Relaxed structures: P2/c InTaO4(010) on R-3 NiTiO3(10-11)

2 cells of InTaO4(010) on 1 of NiTiO3(10-11), with [001] along [1-210]; the film is strained by −0.6% and −3.4% in the plane and +2.2% along its normal. The learned potential PET-MAD placed the film on the substrate, for up to three pairs of terminations. DFT then relaxed up to 6 Å on each side of the interface, with the rest of the substrate held and the rest of the film rigid, and the same atoms of each slab alone.

The interface (16 In, 20 Ni, 124 O, 16 Ta and 20 Ti atoms), relaxed in r2SCAN+rVV10:
196
Lattice="5.0184 0 0 0 9.5549 0 0 0 57.6" pbc="T T F"
O 1.79 3.772 6.838
O 4.299 8.549 6.838
Ni 0.096 2.924 7.326
Ni 2.604 7.702 7.328
O 1.171 6.276 7.75
O 3.681 1.502 7.751
Ti 4.942 0.015 8.098
Ti 2.434 4.793 8.098
O 4.221 4.237 8.403
O 1.711 9.016 8.404
O 0.914 1.846 8.775
O 3.424 6.622 8.776
Ti 2.558 1.149 9.197
Ti 0.05 5.926 9.197
O 1.522 4.478 9.64
O 4.03 9.257 9.641
Ni 0.012 3.148 10.152
Ni 2.521 7.925 10.151
O 3.226 2.331 10.489
O 0.717 7.107 10.489
O 1.821 0.199 10.976
O 4.33 4.977 10.975
Ni 2.533 4.119 11.359
Ni 0.024 8.896 11.359
O 0.98 2.743 11.878
O 3.489 7.52 11.878
Ti 2.509 1.381 12.227
Ti 0 6.159 12.227
O 4.199 0.667 12.604
O 1.69 5.445 12.604
O 3.329 3.122 13.044
O 0.819 7.9 13.044
Ti 0 2.408 13.42
Ti 2.509 7.186 13.42
O 1.541 1.046 13.795
O 4.05 5.824 13.795
Ni 2.509 4.507 14.273
Ni 0 9.284 14.273
O 0.722 3.631 14.642
O 3.231 8.408 14.642
O 4.297 1.477 15.147
O 1.788 6.254 15.147
Ni 2.509 0.601 15.516
Ni 0 5.378 15.516
O 3.477 4.061 15.994
O 0.968 8.838 15.994
Ti 0 2.699 16.368
Ti 2.509 7.477 16.368
O 1.69 1.985 16.745
O 4.199 6.762 16.745
O 0.819 4.44 17.185
O 3.329 9.217 17.185
Ti 2.509 3.726 17.562
Ti 0 8.503 17.562
O 4.05 2.364 17.936
O 1.541 7.141 17.936
Ni 2.509 1.047 18.414
Ni 0 5.824 18.414
O 0.722 0.171 18.783
O 3.231 4.949 18.783
O 1.788 2.794 19.288
O 4.297 7.572 19.288
Ni 0 1.919 19.657
Ni 2.509 6.696 19.657
O 3.477 0.601 20.136
O 0.968 5.379 20.136
Ti 2.509 4.017 20.51
Ti 0 8.794 20.51
O 4.199 3.303 20.886
O 1.69 8.08 20.886
O 0.819 0.981 21.327
O 3.329 5.758 21.327
Ti 2.509 0.277 21.707
Ti 5.015 5.057 21.714
O 1.55 3.696 22.08
O 4.06 8.462 22.095
Ni 4.986 2.381 22.529
Ni 2.526 7.156 22.555
O 3.197 1.47 22.933
O 0.768 6.256 22.94
O 4.323 4.124 23.42
O 1.748 8.886 23.43
Ni 2.497 3.249 23.813
Ni 0.016 7.984 23.837
O 0.882 1.957 24.257
O 3.541 6.723 24.298
Ti 2.371 0.528 24.719
Ti 0.167 5.278 24.68
O 4.054 9.347 25.185
O 1.768 4.578 25.263
O 3.145 2.214 25.365
O 0.982 7.022 25.501
Ti 4.889 1.496 25.712
Ti 2.738 6.304 25.86
O 4.124 4.878 26.07
O 1.301 0.276 26.221
Ni 0.141 8.313 26.753
Ni 3.017 3.475 26.92
O 4.679 2.458 27.244
O 3.663 7.182 27.176
O 1.168 7.611 28.413
O 3.363 0.079 28.542
O 3.043 4.861 28.465
O 1.804 2.496 28.588
In 4.643 6.197 28.858
In 4.877 1.499 29.034
Ta 2.31 8.592 29.637
Ta 2.277 3.78 29.827
O 0.645 4.848 30.115
O 0.791 0.139 30.241
O 3.904 2.767 30.333
O 3.787 7.475 30.264
O 3.223 0.094 31.324
O 1.344 7.541 31.31
O 1.359 2.801 31.419
O 3.207 4.907 31.381
Ta 4.808 8.609 31.804
Ta 4.783 3.861 31.874
In 2.309 1.414 32.689
In 2.305 6.285 32.688
O 0.537 0.285 33.032
O 0.566 5.106 33.036
O 4.027 2.637 33.08
O 4.058 7.418 33.064
O 3.065 0.301 34.435
O 1.547 2.621 34.438
O 3.065 5.078 34.435
O 1.547 7.398 34.438
In 4.813 1.464 34.782
In 4.813 6.241 34.782
Ta 2.305 3.852 35.656
Ta 2.305 8.629 35.656
O 0.711 0.12 36.114
O 3.897 2.804 36.118
O 0.711 4.897 36.114
O 3.897 7.581 36.118
O 3.221 0.122 37.265
O 1.389 2.805 37.266
O 3.221 4.9 37.265
O 1.389 7.582 37.266
Ta 4.814 3.851 37.726
Ta 4.814 8.628 37.726
In 2.304 1.463 38.6
In 2.304 6.24 38.6
O 0.555 0.303 38.943
O 4.056 2.622 38.945
O 0.555 5.08 38.943
O 4.056 7.399 38.945
O 3.065 0.301 40.344
O 1.547 2.621 40.347
O 3.065 5.078 40.344
O 1.547 7.398 40.347
In 4.813 1.464 40.69
In 4.813 6.241 40.69
Ta 2.305 3.852 41.564
Ta 2.305 8.629 41.564
O 0.711 0.12 42.022
O 3.897 2.804 42.027
O 0.711 4.897 42.022
O 3.897 7.581 42.027
O 3.221 0.122 43.173
O 1.389 2.805 43.174
O 3.221 4.9 43.173
O 1.389 7.582 43.174
Ta 4.814 3.851 43.635
Ta 4.814 8.628 43.635
In 2.304 1.463 44.509
In 2.304 6.24 44.509
O 0.555 0.303 44.851
O 4.056 2.622 44.854
O 0.555 5.08 44.851
O 4.056 7.399 44.854
O 3.069 0.301 46.23
O 1.543 2.622 46.231
O 3.069 5.079 46.23
O 1.543 7.399 46.231
In 4.814 1.464 46.606
In 4.814 6.241 46.606
Ta 2.305 3.852 47.43
Ta 2.305 8.63 47.43
O 0.726 0.119 47.92
O 3.88 2.803 47.924
O 0.726 4.896 47.92
O 3.88 7.581 47.924
O 3.271 0.134 49.037
O 1.337 2.788 49.035
O 3.271 4.912 49.037
O 1.337 7.566 49.035
Ta 4.814 3.85 49.591
Ta 4.814 8.628 49.591
In 2.305 1.462 50.238
In 2.305 6.24 50.238
O 0.749 0.212 50.744
O 3.864 2.709 50.746
O 0.749 4.989 50.744
O 3.864 7.487 50.746

The strained slab of P2/c InTaO4(010) alone (16 In, 64 O and 16 Ta atoms), relaxed in r2SCAN+rVV10:
96
Lattice="5.0184 0 0 0 9.5549 0 0 0 35.84" pbc="T T F"
O 3.25 0.222 6.81
O 1.357 2.722 6.81
O 3.25 4.999 6.81
O 1.357 7.499 6.81
In 4.813 1.471 7.307
In 4.813 6.249 7.307
Ta 2.304 3.86 7.966
Ta 2.304 8.637 7.966
O 0.761 0.15 8.526
O 3.847 2.792 8.526
O 0.761 4.928 8.526
O 3.847 7.57 8.526
O 3.236 0.129 9.635
O 1.373 2.813 9.635
O 3.236 4.907 9.635
O 1.373 7.59 9.635
Ta 4.814 3.86 10.127
Ta 4.814 8.638 10.127
In 2.304 1.471 10.959
In 2.304 6.248 10.959
O 0.558 0.309 11.331
O 4.051 2.632 11.331
O 0.558 5.086 11.331
O 4.051 7.41 11.331
O 3.064 0.308 12.71
O 1.547 2.628 12.713
O 3.064 5.086 12.71
O 1.547 7.406 12.713
In 4.812 1.472 13.057
In 4.812 6.249 13.057
Ta 2.305 3.859 13.93
Ta 2.305 8.637 13.93
O 0.711 0.128 14.389
O 3.897 2.811 14.393
O 0.711 4.905 14.389
O 3.897 7.589 14.393
O 3.221 0.13 15.54
O 1.388 2.813 15.54
O 3.221 4.908 15.54
O 1.388 7.59 15.54
Ta 4.814 3.858 16.001
Ta 4.814 8.636 16.001
In 2.304 1.471 16.875
In 2.304 6.248 16.875
O 0.555 0.31 17.218
O 4.056 2.629 17.22
O 0.555 5.088 17.218
O 4.056 7.407 17.22
O 3.064 0.308 18.619
O 1.547 2.628 18.622
O 3.064 5.086 18.619
O 1.547 7.406 18.622
In 4.812 1.472 18.965
In 4.812 6.249 18.965
Ta 2.305 3.859 19.839
Ta 2.305 8.637 19.839
O 0.711 0.128 20.297
O 3.897 2.811 20.302
O 0.711 4.905 20.297
O 3.897 7.589 20.302
O 3.221 0.13 21.448
O 1.388 2.813 21.449
O 3.221 4.908 21.448
O 1.388 7.59 21.449
Ta 4.814 3.858 21.909
Ta 4.814 8.636 21.909
In 2.304 1.471 22.783
In 2.304 6.248 22.783
O 0.555 0.31 23.126
O 4.056 2.629 23.129
O 0.555 5.088 23.126
O 4.056 7.407 23.129
O 3.069 0.309 24.505
O 1.543 2.63 24.505
O 3.069 5.086 24.505
O 1.543 7.407 24.505
In 4.813 1.472 24.881
In 4.813 6.249 24.881
Ta 2.304 3.86 25.705
Ta 2.304 8.637 25.705
O 0.726 0.127 26.195
O 3.88 2.811 26.198
O 0.726 4.904 26.195
O 3.88 7.588 26.198
O 3.271 0.142 27.312
O 1.337 2.796 27.31
O 3.271 4.919 27.312
O 1.337 7.573 27.31
Ta 4.814 3.858 27.866
Ta 4.814 8.635 27.866
In 2.304 1.47 28.513
In 2.304 6.248 28.513
O 0.748 0.22 29.019
O 3.864 2.717 29.021
O 0.748 4.997 29.019
O 3.864 7.495 29.021
